Crystal record: Fe3Ni3Pd2 (Cmmm)

This crystal was derived from Fe3Pd5 (Cmmm; itself a constructed crystal) by replacing 60% of the Pd by Ni in an ordered pattern.

Method
Structure relaxed by PBEsol in the program VASP. Relaxed separately: the machine-learned potential PET-OMat-S.

Computing times, on virtual CPUs of a shared Intel Xeon server
Method | k-points | One run
PBEsol (VASP) | 7×7×10 | 4.2 min on 2 CPUs
LAK (VASP) | 7×7×10 | 5.8 min on 8 CPUs
RPA@PBEsol (VASP) | n/a | 6 h on 16 CPUs
PET-OMat-S | n/a | under 1 s on 1 CPU
One run is the wall time to compute the 8-atom cell from scratch, at fixed geometry with those k-points, plus any analysis of its bands, orbitals and charges, which differs between methods. The RPA's time for a cell covers about twenty starts of its program, on the primitive cell and several k-meshes, which count as one run.

The anisotropy is the energy with the spins across an axis, as a mean over such directions, less that with them along it. Here that axis is the orthorhombic axis of 7.20 Å. It is the spin-orbit part alone, with no dipolar or shape energy, for a perfectly ordered crystal at 0 K, from the magnetic force theorem on a finer k-mesh than the one listed (in the first method, 13×13×18). In tests on 17 metals, PBEsol gave the measured sign for 16, but came within a factor of two for only 10. Bulk Fe3Ni3Pd2 was computed with parallel spins. At its relaxed geometry under PBEsol, the lower of two antiparallel starts ends about 60 meV per magnetic atom higher, and no other order was tried.

Structure
data_Fe3Ni3Pd2
_symmetry_space_group_name_H-M 'Cmmm'
_symmetry_Int_Tables_number 65
_cell_length_a 7.199
_cell_length_b 7.317
_cell_length_c 3.615
_cell_angle_alpha 90
_cell_angle_beta 90
_cell_angle_gamma 90
loop_
_atom_site_label
_atom_site_fract_x
_atom_site_fract_y
_atom_site_fract_z
Fe1 0 0 0
Fe2 0.2527 0 0.5
Ni1 0 0.5 0
Pd1 0.25 0.25 0
Ni2 0 0.2481 0.5

Stability
At 0 K, PET-OMat-S finds no imaginary vibration in a supercell of 64 atoms. Its PBEsol energy of mixing from Fe3Pd5 and Fe3Ni5 in the Cmmm structure is +29 meV/atom. The RPA's numerical error is about 5 meV per atom in a crystal with a clear gap and 15 in one without (40 in a magnetic metal), or at times three times that, so it doesn't resolve smaller differences. Its formation energies count from magnetic elements whose own energies can be 0.1 to 0.2 eV per atom off. In RPA@PBEsol (VASP), at the PBEsol geometry and so with some strain energy, this crystal's formation energy from the elements is −0.102 eV/atom, and its energy of mixing from Fe3Pd5 and Fe3Ni5 in the Cmmm structure is 25.9 meV/atom.

Properties
Property | PBEsol | PET-OMat-S
Formation energy (eV/atom) | −0.023 | −0.044
Spin moment per atom (μB) | 1.38 | n/a
Volume per atom (Å³) | 11.90 | 12.40
Magnetocrystalline anisotropy (positive for an easy axis), in meV/atom | 0.003 | n/a

It has no band gap in PBEsol, and the states at the Fermi level are mainly Fe d and Ni d.